Relaxed structures from a DFT study of these cases:
- Ru in place of one Cu atom in the top plane of the Cu(100) surface
- Ru in place of one Cu atom 1.8 Å below the Cu(100) surface
- Ru in place of one Cu atom 3.6 Å below the Cu(100) surface
- Ru in place of one Cu atom 5.4 Å below the Cu(100) surface

They can include metastable forms, forms that only their symmetry keeps from distorting, and reference structures, such as a clean host or a free molecule. Many lattices were held, and may come from another functional. Learned potentials proposed many of the starting structures, and made any amorphous part.

A slab (62 Cu and 1 Ru atoms), relaxed in rev-vdW-DF2 with the first 18 atoms held:
63
Lattice="7.6515 0 0 0 7.6515 0 0 0 24.3" pbc="T T F"
Cu 1.275 1.275 5.5
Cu 3.826 1.275 5.5
Cu 6.376 1.275 5.5
Cu 1.275 3.826 5.5
Cu 3.826 3.826 5.5
Cu 6.376 3.826 5.5
Cu 1.275 6.376 5.5
Cu 3.826 6.376 5.5
Cu 6.376 6.376 5.5
Cu 0 0 7.303
Cu 2.55 0 7.303
Cu 5.101 0 7.303
Cu 0 2.55 7.303
Cu 2.55 2.55 7.303
Cu 5.101 2.55 7.303
Cu 0 5.101 7.303
Cu 2.55 5.101 7.303
Cu 5.101 5.101 7.303
Cu 1.274 1.274 9.111
Cu 3.827 1.274 9.111
Cu 6.376 1.276 9.111
Cu 1.274 3.827 9.111
Cu 3.827 3.827 9.111
Cu 6.376 3.825 9.112
Cu 1.276 6.376 9.111
Cu 3.825 6.376 9.112
Cu 6.376 6.376 9.109
Cu 0 0 10.923
Cu 2.549 0 10.919
Cu 5.1 0 10.923
Cu 0 2.549 10.919
Cu 2.55 2.55 10.911
Cu 5.101 2.55 10.919
Cu 0 5.1 10.923
Cu 2.55 5.101 10.919
Cu 5.1 5.1 10.922
Cu 1.278 1.278 12.728
Cu 3.822 1.278 12.728
Cu 6.375 1.275 12.725
Cu 1.278 3.822 12.728
Cu 3.822 3.822 12.728
Cu 6.375 3.824 12.725
Cu 1.275 6.375 12.725
Cu 3.824 6.375 12.725
Cu 6.375 6.375 12.722
Cu 0.002 0.002 14.523
Cu 5.096 0.002 14.522
Cu 5.104 2.549 14.538
Cu 7.65 2.548 14.538
Cu 2.551 2.551 14.549
Cu 0.002 5.096 14.522
Cu 2.549 5.104 14.538
Cu 5.096 5.096 14.521
Cu 2.548 7.651 14.538
Cu 1.273 1.273 16.299
Cu 3.832 1.273 16.3
Cu 6.377 1.284 16.315
Cu 1.273 3.832 16.3
Cu 3.833 3.833 16.3
Cu 6.377 3.807 16.315
Cu 1.284 6.377 16.315
Cu 3.807 6.377 16.315
Ru 6.371 6.37 16.32

A slab (62 Cu and 1 Ru atoms), relaxed in rev-vdW-DF2 with the first 18 atoms held:
63
Lattice="7.6515 0 0 0 7.6515 0 0 0 24.3" pbc="T T F"
Cu 1.275 1.275 5.5
Cu 3.826 1.275 5.5
Cu 6.376 1.275 5.5
Cu 1.275 3.826 5.5
Cu 3.826 3.826 5.5
Cu 6.376 3.826 5.5
Cu 1.275 6.376 5.5
Cu 3.826 6.376 5.5
Cu 6.376 6.376 5.5
Cu 0 0 7.303
Cu 2.55 0 7.303
Cu 5.101 0 7.303
Cu 0 2.55 7.303
Cu 2.55 2.55 7.303
Cu 5.101 2.55 7.303
Cu 0 5.101 7.303
Cu 2.55 5.101 7.303
Cu 5.101 5.101 7.303
Cu 1.276 1.276 9.109
Cu 3.826 1.273 9.106
Cu 6.375 1.276 9.109
Cu 1.276 3.824 9.109
Cu 3.826 3.827 9.106
Cu 6.375 3.824 9.109
Cu 1.271 6.375 9.115
Cu 3.826 6.375 9.114
Cu 6.38 6.375 9.115
Cu 0 0.017 10.923
Cu 2.553 0.011 10.918
Cu 5.098 0.011 10.918
Cu 0 2.548 10.913
Cu 2.557 2.548 10.915
Cu 5.094 2.548 10.915
Cu 0 5.083 10.923
Cu 2.553 5.087 10.918
Cu 5.098 5.087 10.918
Cu 1.285 1.307 12.737
Cu 6.366 1.307 12.737
Cu 1.285 3.787 12.736
Cu 6.366 3.787 12.736
Cu 1.288 6.373 12.673
Cu 3.826 6.373 12.706
Cu 6.364 6.373 12.673
Cu 3.826 1.296 12.756
Cu 3.826 3.797 12.756
Cu 0 5.097 14.397
Cu 0 7.648 14.397
Cu 2.548 5.116 14.482
Cu 5.103 5.116 14.482
Cu 2.548 7.628 14.483
Cu 5.103 7.628 14.483
Cu 0 2.546 14.68
Cu 2.553 2.546 14.682
Cu 5.099 2.546 14.682
Cu 1.272 1.03 16.33
Cu 3.826 1.042 16.325
Cu 6.38 1.029 16.33
Cu 3.826 4.049 16.325
Cu 1.272 4.062 16.33
Cu 6.38 4.063 16.33
Ru 0.001 6.371 16.489
Cu 2.549 6.372 16.636
Cu 5.104 6.372 16.637

A slab (62 Cu and 1 Ru atoms), relaxed in rev-vdW-DF2 with the first 18 atoms held:
63
Lattice="7.6515 0 0 0 7.6515 0 0 0 24.3" pbc="T T F"
Cu 1.275 1.275 5.5
Cu 3.826 1.275 5.5
Cu 6.376 1.275 5.5
Cu 1.275 3.826 5.5
Cu 3.826 3.826 5.5
Cu 6.376 3.826 5.5
Cu 1.275 6.376 5.5
Cu 3.826 6.376 5.5
Cu 6.376 6.376 5.5
Cu 0 0 7.303
Cu 2.55 0 7.303
Cu 5.101 0 7.303
Cu 0 2.55 7.303
Cu 2.55 2.55 7.303
Cu 5.101 2.55 7.303
Cu 0 5.101 7.303
Cu 2.55 5.101 7.303
Cu 5.101 5.101 7.303
Cu 1.277 1.277 9.112
Cu 3.826 1.275 9.112
Cu 6.375 1.277 9.112
Cu 1.275 3.826 9.112
Cu 3.826 3.826 9.105
Cu 6.376 3.826 9.113
Cu 1.277 6.375 9.112
Cu 3.826 6.377 9.112
Cu 6.375 6.375 9.112
Cu 0 0 10.92
Cu 2.548 0 10.924
Cu 5.103 0 10.924
Cu 0 2.548 10.924
Cu 2.552 2.552 10.917
Cu 5.099 2.552 10.917
Cu 0 5.104 10.924
Cu 2.552 5.1 10.917
Cu 5.099 5.1 10.917
Cu 1.285 1.286 12.726
Cu 3.825 1.279 12.732
Cu 6.365 1.286 12.726
Cu 1.278 3.826 12.732
Cu 3.825 3.826 12.733
Cu 6.373 3.826 12.732
Cu 1.285 6.366 12.726
Cu 3.825 6.373 12.732
Cu 6.365 6.366 12.726
Cu 2.566 0.001 14.545
Cu 5.085 0 14.545
Cu 2.555 2.557 14.549
Cu 5.095 2.556 14.55
Cu 7.651 2.567 14.544
Cu -0.001 5.086 14.544
Cu 2.556 5.096 14.549
Cu 5.095 5.096 14.549
Ru 7.651 0 14.583
Cu 1.297 1.299 16.335
Cu 3.825 1.285 16.313
Cu 6.353 1.298 16.335
Cu 1.284 3.827 16.312
Cu 3.825 3.827 16.326
Cu 6.366 3.826 16.313
Cu 1.298 6.354 16.335
Cu 3.826 6.367 16.313
Cu 6.353 6.353 16.335

A slab (62 Cu and 1 Ru atoms), relaxed in rev-vdW-DF2 with the first 18 atoms held:
63
Lattice="7.6515 0 0 0 7.6515 0 0 0 24.3" pbc="T T F"
Cu 1.275 1.275 5.5
Cu 3.826 1.275 5.5
Cu 6.376 1.275 5.5
Cu 1.275 3.826 5.5
Cu 3.826 3.826 5.5
Cu 6.376 3.826 5.5
Cu 1.275 6.376 5.5
Cu 3.826 6.376 5.5
Cu 6.376 6.376 5.5
Cu 0 0 7.303
Cu 2.55 0 7.303
Cu 5.101 0 7.303
Cu 0 2.55 7.303
Cu 2.55 2.55 7.303
Cu 5.101 2.55 7.303
Cu 0 5.101 7.303
Cu 2.55 5.101 7.303
Cu 5.101 5.101 7.303
Cu 1.275 1.275 9.114
Cu 3.827 1.275 9.111
Cu 6.374 1.275 9.111
Cu 1.275 3.827 9.111
Cu 3.83 3.83 9.114
Cu 6.372 3.83 9.114
Cu 1.275 6.374 9.111
Cu 3.83 6.372 9.114
Cu 6.371 6.371 9.113
Cu 2.562 2.562 10.909
Cu 5.1 2.551 10.933
Cu 7.636 2.562 10.909
Cu 2.551 5.1 10.933
Cu 5.101 5.101 10.938
Cu 7.65 5.101 10.933
Cu 2.562 7.636 10.909
Cu 5.101 7.65 10.933
Cu 7.636 7.637 10.909
Ru 1.275 1.275 12.714
Cu 3.842 1.275 12.749
Cu 6.361 1.275 12.748
Cu 1.275 3.842 12.749
Cu 1.275 6.361 12.748
Cu 3.824 3.824 12.752
Cu 6.376 3.824 12.752
Cu 3.824 6.376 12.752
Cu 6.376 6.376 12.752
Cu 5.102 0.006 14.567
Cu 5.101 2.545 14.567
Cu 2.554 2.554 14.578
Cu 7.647 2.554 14.578
Cu 0.006 5.102 14.567
Cu 2.545 5.101 14.567
Cu 5.102 5.102 14.563
Cu 2.554 7.647 14.578
Cu 7.647 7.647 14.579
Cu 1.275 1.275 16.341
Cu 3.814 1.276 16.329
Cu 6.385 1.276 16.33
Cu 1.276 3.814 16.329
Cu 3.832 3.831 16.321
Cu 6.371 3.832 16.321
Cu 1.276 6.385 16.33
Cu 3.832 6.371 16.321
Cu 6.371 6.371 16.321

A slab (62 Cu and 1 Ru atoms), relaxed in rev-vdW-DF2 with the first 18 atoms held:
63
Lattice="7.6515 0 0 0 7.6515 0 0 0 24.3" pbc="T T F"
Cu 1.275 1.275 5.5
Cu 3.826 1.275 5.5
Cu 6.376 1.275 5.5
Cu 1.275 3.826 5.5
Cu 3.826 3.826 5.5
Cu 6.376 3.826 5.5
Cu 1.275 6.376 5.5
Cu 3.826 6.376 5.5
Cu 6.376 6.376 5.5
Cu 0 0 7.303
Cu 2.55 0 7.303
Cu 5.101 0 7.303
Cu 0 2.55 7.303
Cu 2.55 2.55 7.303
Cu 5.101 2.55 7.303
Cu 0 5.101 7.303
Cu 2.55 5.101 7.303
Cu 5.101 5.101 7.303
Cu 1.285 1.286 9.102
Cu 3.826 1.278 9.119
Cu 6.366 1.286 9.102
Cu 1.278 3.826 9.119
Cu 3.826 3.826 9.118
Cu 6.373 3.826 9.119
Cu 1.286 6.366 9.102
Cu 3.826 6.374 9.119
Cu 6.366 6.366 9.102
Ru 0 0 10.935
Cu 2.563 0 10.934
Cu 5.088 0 10.934
Cu 5.102 2.55 10.933
Cu 0 2.563 10.934
Cu 2.55 2.55 10.933
Cu 0 5.088 10.934
Cu 2.549 5.102 10.933
Cu 5.102 5.102 10.933
Cu 3.825 1.28 12.749
Cu 1.279 3.826 12.749
Cu 3.826 3.826 12.75
Cu 6.372 3.826 12.749
Cu 3.826 6.372 12.749
Cu 1.285 1.286 12.768
Cu 6.366 1.286 12.768
Cu 1.286 6.366 12.768
Cu 6.366 6.366 12.768
Cu 0 0 14.568
Cu 2.556 0 14.57
Cu 5.095 0 14.57
Cu 0 2.557 14.57
Cu 2.551 2.552 14.571
Cu 5.1 2.552 14.571
Cu 0 5.096 14.57
Cu 2.551 5.1 14.571
Cu 5.1 5.101 14.571
Cu 1.276 1.277 16.321
Cu 3.826 1.28 16.33
Cu 6.375 1.277 16.321
Cu 1.28 3.826 16.331
Cu 3.826 3.826 16.331
Cu 6.372 3.827 16.331
Cu 1.277 6.375 16.322
Cu 3.826 6.372 16.331
Cu 6.375 6.376 16.322
